Relaxed point defects in NbGa3 (Pm-3m)

Each is one defect in a periodic cell, named by the atoms that it adds and removes. Nearby atoms may have rearranged, and its site needn't be the most stable one. Unless it was free, the lattice is the bulk crystal's, which may come from another functional.

One Nb vacancy (Ga36Nb11), relaxed in r2SCAN:
47
Lattice="3.9888 7.9775 3.9888 3.9888 3.9888 -7.9775 -7.9775 3.9888 3.9888" pbc="T T T"
Ga 2.197 3.989 -6.186
Ga 3.964 5.94 -6.111
Nb 0.265 3.989 -4.254
Ga 1.994 1.994 -3.989
Ga 1.996 6.075 -4.019
Nb 4.034 7.978 -4.034
Nb -0.077 8.075 -4.042
Ga 6.111 10.015 -3.964
Ga -2.064 7.89 -2.064
Ga -0.042 2.077 -1.952
Ga -1.994 3.989 -1.994
Ga 1.936 4.047 -2.005
Ga -0.016 5.922 -2.049
Ga 3.989 5.983 -1.994
Ga 2.017 7.978 -2.017
Ga 0.009 9.886 -2.034
Ga 4.019 9.88 -1.996
Ga 2.005 11.908 -1.936
Nb -0.194 11.81 -0.194
Nb -4.042 8.075 -0.077
Ga -1.952 2.077 -0.042
Ga -2.049 5.922 -0.016
Ga 2.034 6.069 -0.009
Nb 0 7.978 0
Ga -2.034 9.886 0.009
Ga 2.049 10.033 0.016
Ga 1.952 13.878 0.042
Nb 4.042 7.88 0.077
Nb 0.194 4.145 0.194
Nb -4.254 3.989 0.265
Ga -2.005 4.047 1.936
Ga -3.989 1.994 1.994
Ga 1.994 3.989 1.994
Ga -4.019 6.075 1.996
Ga -0.009 6.069 2.034
Ga -2.017 7.978 2.017
Ga 0.016 10.033 2.049
Ga -1.936 11.908 2.005
Ga 0.042 13.878 1.952
Ga 2.064 8.065 2.064
Ga -6.186 3.989 2.197
Ga -6.111 5.94 3.964
Ga -1.994 5.983 3.989
Nb 0.077 7.88 4.042
Nb -4.034 7.978 4.034
Ga -1.996 9.88 4.019
Ga -3.964 10.015 6.111
